Relaxed structures from a DFT study of interstitial C next to interstitial H in SiC (P63mc); 4H polytype

They can include metastable forms, forms that only their symmetry keeps from distorting, and reference structures, such as a clean host or a free molecule. Many lattices were held, and may come from another functional. Learned potentials proposed many of the starting structures, and made any amorphous part.

A supercell with the defect (81 C, 1 H and 80 Si atoms, net moment 1 μB), relaxed in HSE06:
162
Lattice="-6.1558 10.6622 0 7.6948 -2.6655 -10.0772 -12.3116 -5.3311 0" pbc="T T T"
Si -6.149 -5.324 -10.075
Si -3.04 -5.252 -10.075
Si -7.684 -2.662 -10.074
Si -6.066 -0.005 -10.066
Si -7.652 2.691 -10.068
Si -4.503 -7.784 -9.958
Si -8.99 -0.008 -9.956
C -6.154 -5.326 -8.184
C -3.074 -5.317 -8.188
C -7.69 -2.662 -8.182
C -4.622 -2.66 -8.196
C -1.536 -2.657 -8.194
C 1.544 -2.662 -8.195
C 4.62 -2.667 -8.194
C -6.134 -0.004 -8.172
C -3.071 0 -8.189
C 0.009 0.008 -8.195
C 3.083 0.004 -8.19
C -7.686 2.671 -8.179
C -4.615 2.664 -8.184
C -1.546 2.661 -8.189
C 1.54 2.672 -8.193
C -6.157 5.333 -8.191
C -3.087 5.327 -8.189
C -0.001 5.331 -8.208
C -9.19 -0.009 -8.114
C -10.762 2.706 -8.118
Si -6.158 -3.553 -7.557
Si 0.003 -3.552 -7.572
Si -3.089 -3.549 -7.58
Si -1.533 -0.88 -7.569
Si 1.543 -0.885 -7.565
Si 4.617 -0.888 -7.559
Si -3.08 1.773 -7.552
Si -0.001 1.783 -7.564
Si 3.078 1.78 -7.558
Si -4.623 4.441 -7.554
Si -1.548 4.438 -7.554
Si 1.545 4.443 -7.565
Si -7.695 4.452 -7.555
Si -3.078 7.105 -7.566
Si 0 7.113 -7.566
Si -4.616 -6.187 -7.521
Si -7.662 -0.901 -7.514
Si -4.603 -0.891 -7.548
Si -9.218 1.787 -7.534
Si -6.149 1.775 -7.549
C -7.701 -6.223 -5.663
C -9.24 -3.554 -5.662
C -6.171 -3.558 -5.664
C -3.121 -3.572 -5.712
C -10.775 -0.884 -5.668
C -4.614 -0.893 -5.654
C -1.544 -0.889 -5.681
C 1.537 -0.888 -5.672
C -12.314 1.772 -5.67
C -6.156 1.776 -5.654
C -3.082 1.774 -5.657
C -0.004 1.782 -5.671
C -7.701 4.446 -5.659
C -4.623 4.442 -5.658
C -1.545 4.44 -5.66
C -6.164 7.106 -5.683
C -3.079 7.103 -5.672
C -7.683 -0.895 -5.634
C -9.23 1.782 -5.648
C -10.784 4.448 -5.643
Si -1.59 -2.692 -5.129
Si -0.003 0.006 -5.059
Si -4.616 7.994 -5.06
Si -6.167 -5.33 -5.032
Si -7.701 -2.671 -5.029
Si -4.632 -2.673 -5.047
Si -9.231 0.002 -5.037
Si -6.147 0 -5.026
Si -3.074 -0.004 -5.036
Si 3.072 -0.001 -5.036
Si -10.777 2.664 -5.04
Si -7.692 2.67 -5.032
Si -4.618 2.666 -5.034
Si -1.542 2.663 -5.035
Si 1.534 2.671 -5.044
Si -9.246 5.331 -5.042
Si -6.16 5.337 -5.039
Si -3.083 5.332 -5.036
Si -0.002 5.331 -5.041
Si -1.54 7.993 -5.045
C -7.814 7.929 -3.3
C -10.779 -2.661 -3.157
C -4.65 -2.679 -3.16
C -12.315 -0.003 -3.152
C -0.008 -0.012 -3.173
C -13.851 2.659 -3.158
C -10.779 2.656 -3.154
C -9.258 5.312 -3.157
C -4.632 7.997 -3.173
C -9.239 -5.334 -3.139
C -7.708 -2.67 -3.144
C -9.233 0.003 -3.15
C -6.153 0.001 -3.141
C -3.077 -0.008 -3.142
C -7.692 2.669 -3.146
C -4.616 2.666 -3.145
C -1.54 2.657 -3.143
C -12.326 5.324 -3.146
C -6.162 5.337 -3.144
C -3.085 5.335 -3.143
Si -6.294 8.805 -2.745
Si -10.775 -4.432 -2.517
Si -7.699 -4.443 -2.512
Si -12.313 -1.777 -2.521
Si -9.237 -1.77 -2.52
Si -6.171 -1.78 -2.521
Si -3.111 -1.798 -2.546
Si -13.851 0.889 -2.522
Si -10.774 0.885 -2.522
Si -7.69 0.894 -2.52
Si -4.611 0.889 -2.515
Si -1.528 0.87 -2.512
Si -15.382 3.548 -2.515
Si -12.31 3.548 -2.52
Si -9.241 3.543 -2.524
Si -6.153 3.56 -2.517
Si -3.076 3.555 -2.519
Si -10.787 6.211 -2.522
Si -7.727 6.203 -2.544
Si -4.626 6.24 -2.513
H -4.879 9.621 -1.348
C -6.621 8.615 -1.004
C -10.685 -4.307 -0.614
C -12.306 -1.767 -0.623
C -6.183 -1.768 -0.626
C -9.21 -1.727 -0.626
C -13.838 0.892 -0.624
C -10.768 0.885 -0.626
C -7.675 0.909 -0.626
C -4.598 0.894 -0.622
C -1.501 0.877 -0.605
C -9.23 3.526 -0.628
C -15.226 3.563 -0.61
C -12.257 3.554 -0.624
C -6.137 3.572 -0.623
C -3.069 3.56 -0.621
C -7.756 6.141 -0.638
C -13.827 6.237 -0.619
C -10.782 6.212 -0.625
C -4.605 6.261 -0.606
C -9.335 8.87 -0.639
C -5.487 9.27 -0.508
Si -7.702 -2.652 -0.003
Si -12.309 0.002 -0.006
Si -9.214 0.028 -0.006
Si -6.146 0.006 -0.007
Si -3.066 -0.018 -0.005
Si -10.752 2.652 -0.002
Si -7.677 2.678 -0.007
Si -4.608 2.671 -0.002
Si -12.305 5.327 0.001
Si -9.268 5.284 -0.004
Si -6.162 5.353 -0.005
Si -7.887 7.886 -0.011
Si -10.832 7.987 -0.004
